Relaxed structures from a DFT study of the C40 NbSi2(0001) / 3.3 O atoms per nm² / C40 NbSi2(0001) junction

They can include metastable forms and reference structures, such as a clean host or a free molecule. Learned potentials proposed many of the starting structures, and made any amorphous part.

The stack (30 Nb, 2 O and 60 Si atoms), relaxed in r2SCAN under constraints:
92
Lattice="8.3041 0 0 -4.1521 7.1916 0 0 0 34" pbc="T T F"
Nb 4.152 0 6.5
Si 6.886 0.059 6.5
Si 5.57 2.338 6.5
Nb 0 2.397 6.5
Si 2.734 2.456 6.5
Si 1.418 4.736 6.5
Nb 4.152 4.794 6.5
Si -1.418 4.853 6.5
Si -2.734 7.133 6.5
Nb 2.076 1.199 8.694
Si 4.912 1.199 8.694
Si 7.544 1.199 8.694
Nb -2.076 3.596 8.694
Si 0.76 3.596 8.694
Si 3.392 3.596 8.694
Si -3.392 5.993 8.694
Si -0.76 5.993 8.694
Nb 2.076 5.993 8.694
Nb 0.003 0.001 10.891
Si 5.553 0.059 10.875
Si 6.887 2.336 10.879
Nb 4.147 2.396 10.889
Si 1.419 2.458 10.876
Si 2.747 4.736 10.885
Nb 0.001 4.798 10.89
Si -2.745 4.855 10.883
Si -1.404 7.14 10.885
Si 6.84 0.026 13.05
Nb 0.028 2.396 13.043
Si 5.573 2.376 13.048
Nb 4.157 0.004 13.119
Si 2.721 2.453 13.102
Si 1.441 4.684 13.07
Nb 4.162 4.809 13.121
Si -1.441 4.866 13.073
Si -2.703 7.132 13.086
Si -0.463 0.88 15.063
Si -0.715 5.826 15.247
Nb 2.112 5.851 15.218
Nb 2.081 1.206 15.329
Si 4.743 1.169 15.342
Si 3.523 3.469 15.348
Nb -2.102 3.646 15.267
Si 0.62 3.653 15.35
Si 4.83 6.002 15.403
O 6.451 1.619 15.741
O 1.135 7.139 16.675
Nb 2.085 3.742 17.585
Si 4.809 3.695 17.631
Nb -2.062 6.044 17.599
Si 0.688 1.288 17.664
Si 3.329 1.426 17.709
Si -0.663 3.652 17.651
Si 0.557 5.882 17.706
Si 3.562 6.03 17.651
Nb 6.298 1.404 17.864
Si 4.794 1.363 19.92
Si 3.471 3.643 19.894
Nb -2.07 3.664 19.928
Si 0.696 3.767 19.901
Si -0.702 6.037 19.908
Nb 2.073 6.11 19.909
Si -3.466 6.154 19.895
Si -0.648 1.214 19.966
Nb 2.063 1.31 19.964
Si 1.309 0.097 22.118
Nb 4.138 0.098 22.101
Si 6.977 0.094 22.115
Nb 0.009 2.507 22.114
Si 2.837 2.509 22.114
Si 5.464 2.502 22.113
Si -1.326 4.885 22.115
Si 1.325 4.907 22.101
Nb 4.151 4.9 22.115
Si 0.655 1.243 24.301
Nb 6.225 1.302 24.301
Si 3.491 1.361 24.301
Si 4.808 3.641 24.301
Nb 2.073 3.699 24.301
Si -0.661 3.758 24.301
Si 0.655 6.038 24.301
Nb -2.079 6.097 24.301
Si 3.491 6.155 24.301
Si -0.661 1.243 26.495
Nb 2.073 1.302 26.495
Si 4.808 1.361 26.495
Si 3.491 3.641 26.495
Nb -2.079 3.699 26.495
Si 0.655 3.758 26.495
Si -0.661 6.038 26.495
Nb 2.073 6.097 26.495
Si -3.497 6.155 26.495

The stack (30 Nb, 2 O and 60 Si atoms), relaxed in r2SCAN under constraints:
92
Lattice="8.3041 0 0 -4.1521 7.1916 0 0 0 34" pbc="T T F"
Nb 4.152 0 6.5
Si 6.886 0.059 6.5
Si 5.57 2.338 6.5
Nb 0 2.397 6.5
Si 2.734 2.456 6.5
Si 1.418 4.736 6.5
Nb 4.152 4.794 6.5
Si -1.418 4.853 6.5
Si -2.734 7.133 6.5
Nb 2.076 1.199 8.694
Si 4.912 1.199 8.694
Si 7.544 1.199 8.694
Nb -2.076 3.596 8.694
Si 0.76 3.596 8.694
Si 3.392 3.596 8.694
Si -3.392 5.993 8.694
Si -0.76 5.993 8.694
Nb 2.076 5.993 8.694
Si 2.745 4.723 10.836
Si 5.534 0.058 10.897
Si 6.892 2.34 10.889
Nb 4.153 2.411 10.914
Si 1.405 2.453 10.879
Nb -0.005 4.803 10.886
Si -2.705 4.861 10.852
Si -1.407 7.15 10.907
Nb 4.145 7.175 10.897
Nb 4.157 4.794 12.941
Si 1.449 4.779 13.018
Si 6.852 0.069 13.084
Si 5.583 2.334 13.118
Nb 0.004 2.369 13.082
Si 2.703 2.504 13.134
Si -1.433 4.858 13.094
Si -2.743 7.124 13.12
Nb 4.131 0.028 13.16
O 3.731 5.093 15.01
Si 0.606 3.808 15.081
Si 7.564 1.116 15.328
Nb 2.032 1.176 15.331
Si 3.735 3.352 15.258
Si 4.977 1.179 15.385
Nb -1.976 3.551 15.362
Si -0.735 5.989 15.351
Nb 1.936 6.056 15.389
Si -3.171 5.964 15.542
O 1.085 2.925 16.435
Si 5.573 0.056 17.629
Si 6.899 2.298 17.627
Nb 4.167 2.382 17.613
Si -2.709 4.761 17.638
Nb 0.022 4.775 17.591
Si -1.386 7.101 17.602
Nb 4.16 7.15 17.646
Si 2.775 4.818 17.696
Si 1.551 2.143 17.853
Si 6.91 0.035 19.849
Si 5.591 2.304 19.835
Si 1.439 4.692 19.82
Si -1.364 4.822 19.827
Nb 0.02 7.157 19.819
Nb 0.015 2.37 19.851
Si 2.822 2.468 19.909
Nb 4.196 4.776 19.86
Si -2.71 7.093 19.857
Nb 2.113 1.173 22.041
Si 4.933 1.161 22.037
Si 7.576 1.174 22.042
Nb -2.044 3.568 22.033
Si 0.787 3.563 22.044
Si -3.361 5.963 22.049
Si -0.72 5.969 22.033
Nb 2.104 5.963 22.03
Si 3.434 3.593 22.067
Si 5.601 0.032 24.229
Si 6.917 2.312 24.229
Si 1.449 2.429 24.229
Nb 4.183 2.37 24.229
Si 2.765 4.709 24.229
Si -2.703 4.826 24.229
Nb 0.031 4.767 24.229
Si -1.387 7.106 24.229
Nb -4.121 7.165 24.229
Si 6.917 0.032 26.423
Si 5.601 2.312 26.423
Nb 0.031 2.37 26.423
Si 2.765 2.429 26.423
Si 1.449 4.709 26.423
Si -1.387 4.826 26.423
Nb 4.183 4.767 26.423
Si -2.703 7.106 26.423
Nb 0.031 7.165 26.423

The stack (29 Nb, 2 O and 58 Si atoms), relaxed in r2SCAN under constraints:
89
Lattice="8.3041 0 0 -4.1521 7.1916 0 0 0 34" pbc="T T F"
Nb 4.152 0 6.5
Si 6.886 0.059 6.5
Si 5.57 2.338 6.5
Nb 0 2.397 6.5
Si 2.734 2.456 6.5
Si 1.418 4.736 6.5
Nb 4.152 4.794 6.5
Si -1.418 4.853 6.5
Si -2.734 7.133 6.5
Nb 2.076 1.199 8.694
Si 4.912 1.199 8.694
Si 7.544 1.199 8.694
Nb -2.076 3.596 8.694
Si 0.76 3.596 8.694
Si 3.392 3.596 8.694
Si -3.392 5.993 8.694
Si -0.76 5.993 8.694
Nb 2.076 5.993 8.694
Nb 0.004 0.006 10.891
Si 5.578 0.068 10.873
Si 6.905 2.346 10.898
Nb 4.154 2.397 10.88
Si 1.397 2.451 10.896
Si 2.734 4.73 10.878
Nb -0.001 4.791 10.893
Si -2.738 4.854 10.876
Si -1.418 7.131 10.872
Nb 4.151 4.807 13.05
Nb 0.004 7.175 13.03
Si 6.885 0.046 13.085
Si 2.745 2.441 13.07
Si 5.56 2.351 13.082
Si -1.428 4.84 13.093
Si 1.427 4.763 13.077
Si -2.727 7.132 13.085
Nb -0.001 2.399 13.157
Si 4.803 1.262 15.214
Si 3.519 3.48 15.218
Si -0.751 5.991 15.241
Nb 2.07 1.183 15.269
Nb -2.088 3.618 15.308
Si -3.391 5.978 15.286
Nb 2.111 5.982 15.308
Si 7.469 1.229 15.389
Si 0.856 3.582 15.406
O 2.225 5.873 17.261
Si -1.526 7.152 17.431
Si 1.413 2.339 17.541
Si -1.332 2.563 17.534
Nb 0.199 4.993 17.527
Nb 3.951 7.038 17.528
Si -2.757 4.848 17.561
O 0.11 7.162 17.786
Si 2.902 2.487 19.621
Nb 0.018 2.432 19.724
Si 5.474 2.444 19.672
Si -1.388 4.901 19.717
Si -2.685 7.189 19.684
Nb 4.204 0.038 19.834
Si 1.524 4.735 19.826
Si 6.938 0.073 19.863
Nb 4.23 4.868 19.868
Nb 2.133 1.25 21.94
Nb -2.033 3.635 21.946
Si 4.962 1.242 21.989
Si -0.704 1.252 21.964
Si 0.791 3.626 21.952
Si 3.433 3.637 21.982
Si -3.344 6.041 21.989
Si -0.706 6.041 21.988
Nb 2.112 6.032 22.022
Nb 0.046 0.042 24.167
Si 5.616 0.101 24.167
Si -1.372 2.381 24.167
Nb 4.198 2.439 24.167
Si 1.464 2.498 24.167
Nb 0.046 4.837 24.167
Si 2.78 4.778 24.167
Si -2.688 4.895 24.167
Si -1.372 7.175 24.167
Nb 4.198 0.042 26.361
Si 6.932 0.101 26.361
Nb 0.046 2.439 26.361
Si 5.616 2.381 26.361
Si 2.78 2.498 26.361
Si 1.464 4.778 26.361
Nb 4.198 4.837 26.361
Si -1.372 4.895 26.361
Si -2.688 7.175 26.361

One of the parted halves (15 Nb and 31 Si atoms), relaxed in r2SCAN with the first 18 atoms held:
46
Lattice="8.3041 0 0 -4.1521 7.1916 0 0 0 34" pbc="T T F"
Nb 4.152 0 6.5
Si 6.886 0.059 6.5
Si 5.57 2.338 6.5
Nb 0 2.397 6.5
Si 2.734 2.456 6.5
Si 1.418 4.736 6.5
Nb 4.152 4.794 6.5
Si -1.418 4.853 6.5
Si -2.734 7.133 6.5
Nb 2.076 1.199 8.694
Si 4.912 1.199 8.694
Si 7.544 1.199 8.694
Nb -2.076 3.596 8.694
Si 0.76 3.596 8.694
Si 3.392 3.596 8.694
Si -3.392 5.993 8.694
Si -0.76 5.993 8.694
Nb 2.076 5.993 8.694
Nb 0.001 0.001 10.896
Si 5.575 0.057 10.878
Si 6.885 2.344 10.889
Nb 4.149 2.396 10.893
Si 1.424 2.452 10.888
Si 2.73 4.74 10.888
Si -2.731 4.849 10.888
Nb 0.005 4.797 10.892
Si -1.421 7.136 10.878
Nb 4.153 0.002 13.041
Si 6.872 0.037 13.097
Si 5.589 2.314 13.078
Nb 0.009 2.388 13.068
Si 2.722 2.466 13.128
Si 1.432 4.729 13.129
Nb 4.145 4.807 13.068
Si -1.435 4.88 13.078
Si -2.718 7.159 13.096
Nb -2.077 3.599 15.159
Nb 2.127 1.203 15.265
Si 4.848 1.215 15.291
Si 7.439 1.169 15.26
Si 3.673 3.486 15.326
Si 0.478 3.708 15.326
Si -3.288 6.031 15.258
Si -0.697 5.98 15.292
Nb 2.023 5.994 15.265
Si 2.075 3.597 16.95

One of the parted halves (15 Nb, 2 O and 29 Si atoms), relaxed in r2SCAN with the first 18 atoms held:
46
Lattice="8.3041 0 0 -4.1521 7.1916 0 0 0 34" pbc="T T F"
Si 5.545 0.04 24.226
Si 6.861 2.32 24.226
Si 1.393 2.437 24.226
Nb 4.127 2.379 24.226
Si 2.709 4.717 24.226
Si -2.759 4.835 24.226
Nb -0.025 4.776 24.226
Si -1.443 7.114 24.226
Nb 4.127 7.173 24.226
Si 6.861 0.04 26.419
Si 5.545 2.32 26.419
Nb -0.025 2.379 26.419
Si 2.709 2.437 26.419
Si 1.393 4.717 26.419
Si -1.443 4.835 26.419
Nb 4.127 4.776 26.419
Si -2.759 7.114 26.419
Nb -0.025 7.173 26.419
O 3.579 3.456 16.15
O 1.331 4.626 16.225
Si 2.917 4.904 16.578
Si 2.779 0.041 17.638
Si 5.485 0.081 17.715
Nb 4.143 2.366 17.651
Nb 0.042 4.848 17.666
Si -2.55 4.937 17.691
Nb 4.047 6.964 17.685
Si 6.772 2.477 17.75
Si 6.841 0.039 19.824
Nb -0.037 2.388 19.846
Si 2.7 2.446 19.758
Si 1.355 4.69 19.812
Nb 4.11 4.824 19.758
Si -2.747 7.19 19.77
Si 5.529 2.317 19.87
Si -1.432 4.846 19.892
Nb -0.034 7.177 19.933
Nb 2.062 1.185 22.027
Si 7.534 1.176 22.012
Si 0.734 3.572 22.017
Si 3.379 3.581 21.987
Nb 6.208 3.573 22.043
Si -3.424 5.983 21.987
Nb 2.05 5.969 22.032
Si 4.894 1.184 22.066
Si -0.792 5.972 22.064

One of the parted halves (15 Nb, 2 O and 30 Si atoms), relaxed in r2SCAN with the first 18 atoms held:
47
Lattice="8.3041 0 0 -4.1521 7.1916 0 0 0 34" pbc="T T F"
Nb 4.152 0 6.5
Si 6.886 0.059 6.5
Si 5.57 2.338 6.5
Nb 0 2.397 6.5
Si 2.734 2.456 6.5
Si 1.418 4.736 6.5
Nb 4.152 4.794 6.5
Si -1.418 4.853 6.5
Si -2.734 7.133 6.5
Nb 2.076 1.199 8.694
Si 4.912 1.199 8.694
Si 7.544 1.199 8.694
Nb -2.076 3.596 8.694
Si 0.76 3.596 8.694
Si 3.392 3.596 8.694
Si -3.392 5.993 8.694
Si -0.76 5.993 8.694
Nb 2.076 5.993 8.694
Si 5.553 0.054 10.907
Si 6.889 2.332 10.859
Nb 4.152 2.391 10.886
Si 1.424 2.453 10.87
Si 2.7 4.729 10.885
Nb -0.009 4.788 10.897
Si -2.722 4.851 10.889
Si -1.408 7.138 10.901
Nb 4.148 7.188 10.895
Nb 0.014 2.358 13.022
Si 5.615 2.422 13.043
Nb 4.111 4.812 13.012
Nb 4.149 0.04 13.106
Si 6.871 0.055 13.099
Si 2.731 2.454 13.1
Si -1.434 4.873 13.123
Si 1.364 4.753 13.173
Si -2.711 7.102 13.161
Si 4.862 1.469 15.125
Si -0.641 1.119 15.284
Si 0.636 3.345 15.313
Nb -2.026 3.657 15.268
Si 3.383 3.678 15.304
Si 4.68 5.893 15.272
Nb 2.028 5.994 15.333
Nb 2.084 1.136 15.356
Si -0.884 5.724 16.442
O 0.716 5.888 16.799
O -1.522 7.181 16.872

One of the parted halves (15 Nb, 2 O and 30 Si atoms), relaxed in r2SCAN with the first 18 atoms held:
47
Lattice="8.3041 0 0 -4.1521 7.1916 0 0 0 34" pbc="T T F"
Si 5.545 0.04 24.226
Si 6.861 2.32 24.226
Si 1.393 2.437 24.226
Nb 4.127 2.379 24.226
Si 2.709 4.717 24.226
Si -2.759 4.835 24.226
Nb -0.025 4.776 24.226
Si -1.443 7.114 24.226
Nb 4.127 7.173 24.226
Si 6.861 0.04 26.419
Si 5.545 2.32 26.419
Nb -0.025 2.379 26.419
Si 2.709 2.437 26.419
Si 1.393 4.717 26.419
Si -1.443 4.835 26.419
Nb 4.127 4.776 26.419
Si -2.759 7.114 26.419
Nb -0.025 7.173 26.419
O 3.61 3.785 16.104
O 1.36 5.242 16.221
Si 2.954 5.194 16.648
Si 2.654 0.251 17.642
Si -1.213 2.453 17.576
Nb 4.04 2.516 17.56
Nb 0.069 4.703 17.606
Nb -0.007 0.024 17.741
Si 5.674 0.499 17.723
Si 1.282 2.345 17.71
Si -2.507 5.048 17.772
Si 5.528 2.321 19.79
Si 2.692 2.463 19.807
Si 1.385 4.706 19.798
Nb 4.141 4.764 19.779
Nb -0.026 7.182 19.826
Si 6.899 0.001 19.868
Nb -0.05 2.375 19.937
Si -1.348 4.829 19.908
Si -2.741 7.104 19.861
Nb 2.049 1.182 22.038
Si 4.878 1.186 22.021
Si 0.748 3.591 22.042
Si 3.384 3.589 22.015
Nb 6.203 3.575 22.034
Si -3.429 5.955 22.011
Si -0.774 5.999 22.048
Nb 2.044 5.971 22.034
Si 7.501 1.166 22.059

One of the parted halves (15 Nb and 30 Si atoms), relaxed in r2SCAN with the first 18 atoms held:
45
Lattice="8.3041 0 0 -4.1521 7.1916 0 0 0 34" pbc="T T F"
Nb 4.152 0 6.5
Si 6.886 0.059 6.5
Si 5.57 2.338 6.5
Nb 0 2.397 6.5
Si 2.734 2.456 6.5
Si 1.418 4.736 6.5
Nb 4.152 4.794 6.5
Si -1.418 4.853 6.5
Si -2.734 7.133 6.5
Nb 2.076 1.199 8.694
Si 4.912 1.199 8.694
Si 7.544 1.199 8.694
Nb -2.076 3.596 8.694
Si 0.76 3.596 8.694
Si 3.392 3.596 8.694
Si -3.392 5.993 8.694
Si -0.76 5.993 8.694
Nb 2.076 5.993 8.694
Nb 0.001 0 10.895
Si 5.577 0.054 10.883
Si 6.879 2.343 10.883
Nb 4.152 2.397 10.894
Si 1.425 2.451 10.883
Si 2.728 4.741 10.884
Si -2.729 4.848 10.884
Nb 0 4.794 10.896
Si -1.424 7.138 10.883
Nb -0.001 2.399 13.045
Nb 0.003 7.188 13.047
Si 6.871 0.058 13.113
Si 5.586 2.339 13.111
Si 2.717 2.455 13.109
Si 1.434 4.738 13.113
Nb 4.151 4.796 13.05
Si -1.435 4.851 13.112
Si -2.717 7.135 13.11
Nb 2.079 1.199 15.236
Nb 6.223 3.597 15.237
Nb 2.078 5.992 15.236
Si -0.636 1.209 15.308
Si 4.786 1.197 15.309
Si 0.645 3.586 15.306
Si 3.515 3.586 15.306
Si -0.655 6.001 15.307
Si 4.803 5.994 15.307

One of the parted halves (15 Nb, 2 O and 30 Si atoms), relaxed in r2SCAN with the first 18 atoms held:
47
Lattice="8.3041 0 0 -4.1521 7.1916 0 0 0 34" pbc="T T F"
Si 5.545 0.04 24.226
Si 6.861 2.32 24.226
Si 1.393 2.437 24.226
Nb 4.127 2.379 24.226
Si 2.709 4.717 24.226
Si -2.759 4.835 24.226
Nb -0.025 4.776 24.226
Si -1.443 7.114 24.226
Nb 4.127 7.173 24.226
Si 6.861 0.04 26.419
Si 5.545 2.32 26.419
Nb -0.025 2.379 26.419
Si 2.709 2.437 26.419
Si 1.393 4.717 26.419
Si -1.443 4.835 26.419
Nb 4.127 4.776 26.419
Si -2.759 7.114 26.419
Nb -0.025 7.173 26.419
O 3.358 3.463 16.05
O 3.357 6.048 16.123
Si 2.417 4.744 16.485
Si 2.703 0.063 17.638
Si 5.271 0.057 17.611
Si 1.19 2.288 17.648
Si 6.925 2.275 17.616
Nb 4.079 2.416 17.565
Nb 4.107 7.13 17.589
Nb 0.052 4.786 17.651
Si -2.55 4.654 17.797
Si 2.699 7.176 19.748
Si 5.539 2.32 19.822
Si 2.693 2.473 19.76
Si 1.401 4.694 19.798
Nb 4.158 4.755 19.813
Si -2.77 7.105 19.823
Nb 4.101 0.013 19.898
Nb -0.03 2.334 19.906
Si -1.346 4.831 19.878
Nb 2.046 1.179 22.025
Si 4.886 1.187 22.05
Si 7.498 1.154 22.036
Si 0.738 3.588 22.031
Si 3.379 3.583 22.019
Nb 6.198 3.581 22.034
Si -3.432 5.963 22.012
Nb 2.041 5.97 22.022
Si -0.788 5.982 22.061

One of the parted halves (15 Nb, 2 O and 30 Si atoms), relaxed in r2SCAN with the first 18 atoms held:
47
Lattice="8.3041 0 0 -4.1521 7.1916 0 0 0 34" pbc="T T F"
Nb 4.152 0 6.5
Si 6.886 0.059 6.5
Si 5.57 2.338 6.5
Nb 0 2.397 6.5
Si 2.734 2.456 6.5
Si 1.418 4.736 6.5
Nb 4.152 4.794 6.5
Si -1.418 4.853 6.5
Si -2.734 7.133 6.5
Nb 2.076 1.199 8.694
Si 4.912 1.199 8.694
Si 7.544 1.199 8.694
Nb -2.076 3.596 8.694
Si 0.76 3.596 8.694
Si 3.392 3.596 8.694
Si -3.392 5.993 8.694
Si -0.76 5.993 8.694
Nb 2.076 5.993 8.694
Nb 0.004 0.003 10.895
Si 5.56 0.053 10.902
Si 6.874 2.34 10.889
Nb 4.161 2.403 10.897
Si 1.452 2.462 10.885
Si 2.728 4.738 10.87
Nb 0 4.8 10.886
Si -2.737 4.86 10.859
Si -1.401 7.137 10.907
Nb 0.041 2.378 13.013
Si -1.463 4.768 13.043
Nb 4.138 4.833 13.022
Si 5.586 2.318 13.123
Si 1.421 4.736 13.099
Si -2.719 7.135 13.099
Nb 0.004 7.15 13.107
Si 6.864 0.089 13.161
Si 2.787 2.437 13.171
Si -0.71 5.718 15.125
Nb 2.129 1.195 15.333
Si -0.524 1.298 15.273
Si 0.772 3.513 15.304
Nb 6.177 3.531 15.27
Si 3.512 3.837 15.308
Si 4.792 6.07 15.285
Nb 2.069 6.052 15.353
Si 5.036 1.462 16.446
O 3.437 1.295 16.804
O 5.677 0.005 16.871

One of the parted halves (15 Nb and 30 Si atoms), relaxed in r2SCAN with the first 18 atoms held:
45
Lattice="8.3041 0 0 -4.1521 7.1916 0 0 0 34" pbc="T T F"
Si 5.545 0.04 24.226
Si 6.861 2.32 24.226
Si 1.393 2.437 24.226
Nb 4.127 2.379 24.226
Si 2.709 4.717 24.226
Si -2.759 4.835 24.226
Nb -0.025 4.776 24.226
Si -1.443 7.114 24.226
Nb 4.127 7.173 24.226
Si 6.861 0.04 26.419
Si 5.545 2.32 26.419
Nb -0.025 2.379 26.419
Si 2.709 2.437 26.419
Si 1.393 4.717 26.419
Si -1.443 4.835 26.419
Nb 4.127 4.776 26.419
Si -2.759 7.114 26.419
Nb -0.025 7.173 26.419
Si 2.735 0.038 17.627
Si 1.367 2.338 17.626
Si 6.892 2.405 17.621
Si 5.494 4.727 17.621
Si 2.758 4.805 17.623
Si 1.364 7.158 17.622
Nb 4.124 2.373 17.687
Nb -0.024 4.772 17.688
Nb 4.13 7.187 17.689
Si 6.874 0.053 19.815
Si 5.533 2.305 19.815
Si 2.721 2.45 19.818
Si 1.382 4.703 19.812
Si -1.432 4.846 19.81
Si -2.771 7.099 19.818
Nb -0.026 2.381 19.868
Nb 4.127 4.776 19.874
Nb -0.023 7.167 19.867
Nb 2.05 1.18 22.026
Si 4.881 1.185 22.037
Si 7.523 1.174 22.037
Si 0.73 3.583 22.037
Si 3.369 3.57 22.038
Nb 6.201 3.576 22.025
Si -3.421 5.98 22.039
Si -0.783 5.967 22.036
Nb 2.05 5.974 22.025

One of the parted halves (18 Nb and 36 Si atoms), relaxed in r2SCAN with the first 18 atoms held:
54
Lattice="8.3041 0 0 -4.1521 7.1916 0 0 0 34" pbc="T T F"
Nb 4.152 0 6.5
Si 6.886 0.059 6.5
Si 5.57 2.338 6.5
Nb 0 2.397 6.5
Si 2.734 2.456 6.5
Si 1.418 4.736 6.5
Nb 4.152 4.794 6.5
Si -1.418 4.853 6.5
Si -2.734 7.133 6.5
Nb 2.076 1.199 8.694
Si 4.912 1.199 8.694
Si 7.544 1.199 8.694
Nb -2.076 3.596 8.694
Si 0.76 3.596 8.694
Si 3.392 3.596 8.694
Si -3.392 5.993 8.694
Si -0.76 5.993 8.694
Nb 2.076 5.993 8.694
Nb 0 0 10.882
Si 5.564 0.057 10.889
Si 6.892 2.34 10.889
Nb 4.152 2.397 10.882
Si 1.411 2.454 10.889
Si 2.739 4.737 10.889
Nb 0 4.794 10.882
Si -2.739 4.851 10.889
Si -1.412 7.135 10.889
Nb 4.152 0.001 13.092
Si 6.896 0.063 13.081
Si 5.56 2.334 13.081
Nb 0 2.396 13.093
Si 2.744 2.462 13.079
Si 1.408 4.73 13.082
Nb 4.152 4.794 13.09
Si -1.408 4.859 13.082
Si -2.744 7.126 13.079
Nb 2.076 1.199 15.242
Nb -2.072 3.596 15.248
Nb 2.072 5.992 15.25
Si 4.919 1.21 15.304
Si 7.537 1.187 15.305
Si 0.766 3.606 15.306
Si 3.385 3.585 15.3
Si -3.385 6.003 15.302
Si -0.766 5.984 15.308
Nb 4.154 2.402 17.419
Nb 0 4.793 17.422
Nb 4.15 7.187 17.421
Si 2.785 0.038 17.5
Si -1.371 2.414 17.5
Si 1.364 2.363 17.496
Si 2.808 4.819 17.495
Si 5.506 4.767 17.497
Si 1.366 7.174 17.501

One of the parted halves (12 Nb, 2 O and 24 Si atoms), relaxed in r2SCAN with the first 18 atoms held:
38
Lattice="8.3041 0 0 -4.1521 7.1916 0 0 0 34" pbc="T T F"
Si 5.545 0.04 24.226
Si 6.861 2.32 24.226
Si 1.393 2.437 24.226
Nb 4.127 2.379 24.226
Si 2.709 4.717 24.226
Si -2.759 4.835 24.226
Nb -0.025 4.776 24.226
Si -1.443 7.114 24.226
Nb 4.127 7.173 24.226
Si 6.861 0.04 26.419
Si 5.545 2.32 26.419
Nb -0.025 2.379 26.419
Si 2.709 2.437 26.419
Si 1.393 4.717 26.419
Si -1.443 4.835 26.419
Nb 4.127 4.776 26.419
Si -2.759 7.114 26.419
Nb -0.025 7.173 26.419
O 0.886 5.862 18.474
O 1.624 3.105 18.841
Si 1.85 4.805 19.285
Si 3.052 2.376 19.738
Si 5.54 2.432 19.817
Si -1.422 4.637 19.832
Si -2.581 7.048 19.826
Nb 0.025 7.149 19.76
Nb -0.062 2.411 19.915
Si 7.383 0.02 19.964
Nb 4.258 4.814 19.982
Nb 2.078 1.194 22.039
Si 4.878 1.173 21.986
Si 0.741 3.572 22.029
Si 3.343 3.596 22.018
Si -0.763 5.97 21.962
Nb 2.062 5.967 21.985
Si 7.519 1.221 22.1
Nb 6.195 3.563 22.104
Si -3.378 5.996 22.083
